Relaxed crystal structures

UPdSb2 (P4/nmm), relaxed in r2SCAN:
{"group": "P4/nmm", "origin": 2, "cell": {"a": 4.398, "c": 9.807}, "sites": [["U", "2c", 0.25, 0.25, 0.2477], ["Pd", "2a", 0.75, 0.25, 0], ["Sb", "2b", 0.75, 0.25, 0.5], ["Sb", "2c", 0.25, 0.25, 0.834]]}

LaAgSb2 (P4/nmm), relaxed in r2SCAN:
{"group": "P4/nmm", "origin": 2, "cell": {"a": 4.405, "c": 11.085}, "sites": [["La", "2c", 0.25, 0.25, 0.2618], ["Ag", "2a", 0.75, 0.25, 0], ["Sb", "2b", 0.75, 0.25, 0.5], ["Sb", "2c", 0.25, 0.25, 0.8325]]}

BaZnSb2 (P4/nmm), relaxed in r2SCAN:
{"group": "P4/nmm", "origin": 2, "cell": {"a": 4.464, "c": 12.191}, "sites": [["Ba", "2c", 0.25, 0.25, 0.2677], ["Zn", "2a", 0.75, 0.25, 0], ["Sb", "2b", 0.75, 0.25, 0.5], ["Sb", "2c", 0.25, 0.25, 0.868]]}

BaMnSb2 (P4/nmm), relaxed in r2SCAN:
{"group": "P4/nmm", "origin": 2, "cell": {"a": 4.472, "c": 12.402}, "sites": [["Ba", "2c", 0.25, 0.25, 0.2735], ["Mn", "2a", 0.75, 0.25, 0], ["Sb", "2b", 0.75, 0.25, 0.5], ["Sb", "2c", 0.25, 0.25, 0.8687]]}

BaMnSbP (P4/nmm), relaxed in r2SCAN:
{"group": "P4/nmm", "origin": 2, "cell": {"a": 4.276, "c": 11.754}, "sites": [["Ba", "2c", 0.25, 0.25, 0.257], ["Mn", "2a", 0.75, 0.25, 0], ["Sb", "2b", 0.75, 0.25, 0.5], ["P", "2c", 0.25, 0.25, 0.889]]}

BaMnSbAs (P4/nmm), relaxed in r2SCAN:
{"group": "P4/nmm", "origin": 2, "cell": {"a": 4.344, "c": 11.926}, "sites": [["Ba", "2c", 0.25, 0.25, 0.262], ["Mn", "2a", 0.75, 0.25, 0], ["Sb", "2b", 0.75, 0.25, 0.5], ["As", "2c", 0.25, 0.25, 0.8806]]}

KMnSb2 (P4/nmm), relaxed in r2SCAN:
{"group": "P4/nmm", "origin": 2, "cell": {"a": 4.273, "c": 13.629}, "sites": [["K", "2c", 0.25, 0.25, 0.2685], ["Mn", "2a", 0.75, 0.25, 0], ["Sb", "2b", 0.75, 0.25, 0.5], ["Sb", "2c", 0.25, 0.25, 0.8737]]}

RaMnSbAs (P4/nmm), relaxed in r2SCAN:
{"group": "P4/nmm", "origin": 2, "cell": {"a": 4.377, "c": 12.31}, "sites": [["Ra", "2c", 0.25, 0.25, 0.2624], ["Mn", "2a", 0.75, 0.25, 0], ["Sb", "2b", 0.75, 0.25, 0.5], ["As", "2c", 0.25, 0.25, 0.8856]]}

BaZnSbAs (P4/nmm), relaxed in r2SCAN:
{"group": "P4/nmm", "origin": 2, "cell": {"a": 4.325, "c": 11.763}, "sites": [["Ba", "2c", 0.25, 0.25, 0.2561], ["Zn", "2a", 0.75, 0.25, 0], ["Sb", "2b", 0.75, 0.25, 0.5], ["As", "2c", 0.25, 0.25, 0.8775]]}

RaZnSbAs (P4/nmm), relaxed in r2SCAN:
{"group": "P4/nmm", "origin": 2, "cell": {"a": 4.371, "c": 12.129}, "sites": [["Ra", "2c", 0.25, 0.25, 0.2559], ["Zn", "2a", 0.75, 0.25, 0], ["Sb", "2b", 0.75, 0.25, 0.5], ["As", "2c", 0.25, 0.25, 0.8834]]}

BaZnSbAs (P4/nmm), relaxed in PBE:
{"group": "P4/nmm", "origin": 2, "cell": {"a": 4.356, "c": 11.74}, "sites": [["Ba", "2c", 0.25, 0.25, 0.2548], ["Zn", "2a", 0.75, 0.25, 0], ["Sb", "2b", 0.75, 0.25, 0.5], ["As", "2c", 0.25, 0.25, 0.8749]]}

RaCdSbP (P4/nmm), relaxed in PBE:
{"group": "P4/nmm", "origin": 2, "cell": {"a": 4.448, "c": 12.29}, "sites": [["Ra", "2c", 0.25, 0.25, 0.2617], ["Cd", "2a", 0.75, 0.25, 0], ["Sb", "2b", 0.75, 0.25, 0.5], ["P", "2c", 0.25, 0.25, 0.87]]}

BaZnSbP (P4/nmm), relaxed in r2SCAN:
{"group": "P4/nmm", "origin": 2, "cell": {"a": 4.264, "c": 11.608}, "sites": [["Ba", "2c", 0.25, 0.25, 0.2509], ["Zn", "2a", 0.75, 0.25, 0], ["Sb", "2b", 0.75, 0.25, 0.5], ["P", "2c", 0.25, 0.25, 0.8846]]}
